Relaxed point defects in La2Si3O9 (P63/m)

Each is one defect in a periodic cell, named by the atoms that it adds and removes. Nearby atoms may have rearranged, and its site needn't be the most stable one. Unless it was free, the lattice is the bulk crystal's, which may come from another functional.

One interstitial La atom (La13O54Si18, charge +2, atomic moments summing to 0.5 μB), loosely relaxed in r2SCAN:
85
Lattice="0 0 10.1606 10.1789 5.8768 0 0 11.7536 0" pbc="T T T"
La 3.493 9.812 0.342
La 10.149 9.871 0.324
La 6.726 15.572 0.328
O 8.77 7.778 1.071
O 2.329 12 1.074
O 9.238 15.474 1.071
O 2.253 3.499 1.152
O 6.023 6.109 1.158
O 1.879 8.047 1.165
O 5.748 9.308 1.191
O 9.429 12.072 1.191
O 5.205 13.891 1.184
O 7.749 10.554 2.441
O 5.265 11.529 2.436
O 7.346 13.185 2.441
Si 2.717 4.257 2.512
O 4.313 4.662 2.503
O 1.874 5.69 2.509
Si 5.119 6.105 2.51
Si 2.33 7.263 2.516
O 3.986 7.296 2.502
Si 6.163 10.142 2.514
Si 8.5 12.028 2.514
Si 5.687 13.118 2.517
O 0.553 1.396 2.591
O 8.682 5.666 2.592
Si 9.075 7.256 2.592
O 0.92 10.577 2.612
Si 1.744 12.02 2.605
Si 9.531 15.996 2.594
O 8.582 8.107 3.832
O 9.034 15.144 3.833
O 2.275 3.491 3.865
O 6.022 6.125 3.853
O 1.869 8.039 3.859
O 5.73 9.407 3.882
O 2.716 12.019 3.853
O 9.352 12.018 3.882
O 5.286 13.845 3.897
La 0.004 3.967 4.788
La 3.444 9.804 4.796
La 6.731 15.627 4.797
La 0.004 7.799 5.339
La 6.743 7.851 5.35
La 3.418 1.996 5.477
O 1.07 2.496 6.287
O 4.913 3.84 6.254
O 7.455 5.614 6.318
O 0.824 5.652 6.266
O 4.457 8.236 6.27
O 1.587 9.523 6.316
O 8.313 9.592 6.288
O 4.182 11.46 6.292
O 7.897 14.143 6.294
Si 0.664 1.645 7.558
Si 4.478 4.538 7.638
Si 1.675 5.646 7.636
Si 8.442 5.612 7.557
O 9.264 7.046 7.556
Si 4.018 7.513 7.642
Si 1.088 10.366 7.56
Si 7.859 10.361 7.637
Si 5.062 11.514 7.644
O 8.326 11.936 7.646
O 1.473 11.952 7.569
Si 7.468 13.352 7.64
O 9.609 16.213 7.55
O 2.83 4.501 7.705
O 4.912 6.127 7.721
O 2.425 7.121 7.719
O 6.208 10.33 7.653
O 5.881 12.952 7.655
O 5.013 3.789 8.963
O 0.747 5.587 8.96
O 4.441 8.336 8.97
O 8.31 9.576 8.988
O 4.182 11.476 9.009
O 7.92 14.137 8.991
O 0.908 2.164 9.09
O 7.844 5.615 9.084
O 1.391 9.848 9.085
La 3.433 2.021 9.726
La 0.048 7.761 9.842
La 6.691 7.831 9.828
La 0.024 0.024 10.153
